Relaxed structures from a DFT study of the aqueous cleavage of the In-As bond of In(OH)2(H2O)-AsH2 (a cluster model of InAs) by HBr; 3 further explicit waters, its parts already together

They can include metastable forms and fragments. Learned potentials proposed many of the starting structures.

The reactants' complex (1 As, 1 Br, 13 H, 1 In and 6 O atoms, singlet), relaxed in B3LYP-D4 in a continuum of water:
22
pbc="F F F"
O -1.317 -0.327 0.403
In 0.125 1.341 -0.162
O 1.835 0.287 -0.705
O -0.671 0.831 -2.364
As -0.693 3.778 0.083
Br -1.477 -2.375 -2.194
O 0.838 0.95 2.072
O 0.331 -1.708 2.05
O 1.407 -2.325 -0.334
H -0.908 -0.902 1.1
H 2.016 0.427 -1.647
H -0.913 -0.124 -2.452
H -1.486 1.321 -2.565
H -1.707 3.351 1.142
H -1.698 3.597 -1.052
H -1.48 -0.937 -0.358
H 0.803 -0.024 2.242
H 1.766 1.208 2.191
H 0.222 -2.421 2.696
H 0.78 -2.095 1.248
H 1.605 -1.358 -0.504
H 0.619 -2.496 -0.89

The products' complex (1 As, 1 Br, 13 H, 1 In and 6 O atoms, singlet), relaxed in B3LYP-D4 in a continuum of water:
22
pbc="F F F"
O -2.37 -1.448 -0.798
In -1.44 0.378 -0.891
O 0.368 0.165 -1.846
O -0.933 0.77 1.208
As 1.257 3.119 0.106
Br -2.847 2.378 -1.562
O -1.305 -3.106 1.017
O 0.499 -1.256 1.915
O 2.204 -0.871 -0.188
H -3.322 -1.338 -0.645
H 2.551 -1.671 -0.611
H -0.342 1.554 1.232
H -0.368 -0.012 1.559
H 1.779 4.538 0.285
H 2.636 2.527 -0.149
H 0.699 1.04 -2.108
H -1.722 -2.525 0.32
H -0.921 -3.852 0.531
H 1.181 -1.196 1.198
H -0.094 -1.999 1.635
H 0.948 3.301 -1.373
H 1.542 -0.496 -0.837

An intermediate (1 As, 1 Br, 13 H, 1 In and 6 O atoms, singlet), relaxed in B3LYP-D4 in a continuum of water:
22
pbc="F F F"
O -0.042 -1.52 -0.247
In 0.399 -0.633 1.621
O -0.235 1.401 1.01
O -2.647 1.446 -0.104
As 2.778 -0.494 2.637
Br -1.696 -1.206 3.052
O 1.414 -0.25 -2.093
O -2.515 -1.061 -1.1
O 1.481 2.169 -0.876
H 2.372 2.301 -0.518
H 0.401 1.755 0.321
H -3.353 1.473 0.56
H -2.686 0.531 -0.493
H 3.403 -0.916 1.308
H 2.702 -1.936 3.135
H 0.174 -2.465 -0.225
H 0.86 -0.764 -1.437
H 0.891 -0.227 -2.908
H -2.49 -1.077 -2.068
H -1.581 -1.277 -0.807
H 1.521 1.308 -1.372
H -1.151 1.443 0.604

An intermediate (1 As, 1 Br, 13 H, 1 In and 6 O atoms, singlet), relaxed in B3LYP-D4 in a continuum of water:
22
pbc="F F F"
O -1.32 -0.309 2.061
In 0.212 -0.947 0.803
O -1.282 -0.155 -0.851
O 0.539 2.946 0.363
As 0.022 -3.23 -0.563
Br 1.884 -1.727 2.731
O -2.039 1.952 0.76
O 1.516 0.476 -0.035
O 0.738 0.528 -2.586
H 0.737 1.441 -2.912
H -1.666 0.674 -0.469
H 0.962 2.048 0.255
H 0.939 3.321 1.16
H 0.164 -3.089 -2.049
H -1.284 -3.953 -0.426
H -1.027 -0.343 2.984
H -1.838 1.217 1.397
H -1.173 2.411 0.658
H 2.429 0.334 0.259
H 1.186 0.566 -1.696
H 1.024 -4.294 -0.229
H -0.723 0.132 -1.614

A reactant or product on its own (1 Br, 4 H, 1 In and 3 O atoms, singlet), relaxed in B3LYP-D4 in a continuum of water:
9
pbc="F F F"
O -1.568 1.399 0.751
In -0.158 -0.064 0.589
O 1.617 0.367 1.489
O 0.451 0.29 -1.553
Br -0.968 -2.474 0.618
H -2.444 1.03 0.556
H 2.128 -0.448 1.613
H 1.2 -0.253 -1.858
H -0.258 0.152 -2.205
